Relaxed crystal structures

KSi2P3 (P-4m2), relaxed in r2SCAN:
{"group": "P-4m2", "cell": {"a": 3.625, "c": 9.71}, "sites": [["K", "1d", 0, 0, 0.5], ["Si", "2g", 0, 0.5, 0.1479], ["P", "1a", 0, 0, 0], ["P", "2f", 0.5, 0.5, 0.2779]]}

CsSi2P3 (P-4m2), relaxed in r2SCAN:
{"group": "P-4m2", "cell": {"a": 3.673, "c": 10.318}, "sites": [["Cs", "1d", 0, 0, 0.5], ["Si", "2g", 0, 0.5, 0.1377], ["P", "1a", 0, 0, 0], ["P", "2f", 0.5, 0.5, 0.2585]]}

AlSi6P (R3m), relaxed in r2SCAN:
{"group": "R3m", "cell": {"a": 7.731, "c": 9.461}, "sites": [["Al", "3a", 0, 0, 0.005], ["P", "3a", 0, 0, 0.258], ["Si", "9b", 0.1671, 0.3342, 0.3376], ["Si", "9b", 0.1653, 0.3306, 0.5857]]}

LiSi2P3 (Imm2), relaxed in r2SCAN:
{"group": "Imm2", "cell": {"a": 11.263, "b": 3.664, "c": 5.516}, "sites": [["Li", "2a", 0, 0, 0.96], ["Si", "4c", 0.3356, 0, -0.0505], ["P", "2b", 0, 0.5, 0.2382], ["P", "4c", 0.3233, 0.5, 0.1961]]}

Si2B3P3 (R3m), relaxed in r2SCAN:
{"group": "R3m", "cell": {"a": 6.741, "c": 8.263}, "sites": [["Si", "3a", 0, 0, 0], ["Si", "3a", 0, 0, 0.2682], ["B", "9b", 0.1684, 0.3368, 0.3305], ["P", "9b", 0.1564, 0.3128, 0.5753]]}

SrSiP2 (I-42d), relaxed in r2SCAN:
{"group": "I-42d", "cell": {"a": 6.845, "c": 7.848}, "sites": [["Sr", "4a", 0, 0, 0], ["Si", "4b", 0, 0, 0.5], ["P", "8d", 0.3426, 0.25, 0.125]]}

RbSi2P3 (P-4m2), relaxed in PBEsol:
{"group": "P-4m2", "cell": {"a": 3.627, "c": 9.873}, "sites": [["Rb", "1d", 0, 0, 0.5], ["Si", "2g", 0, 0.5, 0.1445], ["P", "1a", 0, 0, 0], ["P", "2f", 0.5, 0.5, 0.2732]]}

MgAl2SiP4 (I-4), relaxed in r2SCAN:
{"group": "I-4", "cell": {"a": 5.471, "c": 11.046}, "sites": [["Al", "2a", 0, 0, 0], ["Si", "2b", 0, 0, 0.5], ["Al", "2c", 0, 0.5, 0.25], ["Mg", "2d", 0, 0.5, 0.75], ["P", "8g", 0.2499, 0.2708, 0.1181]]}
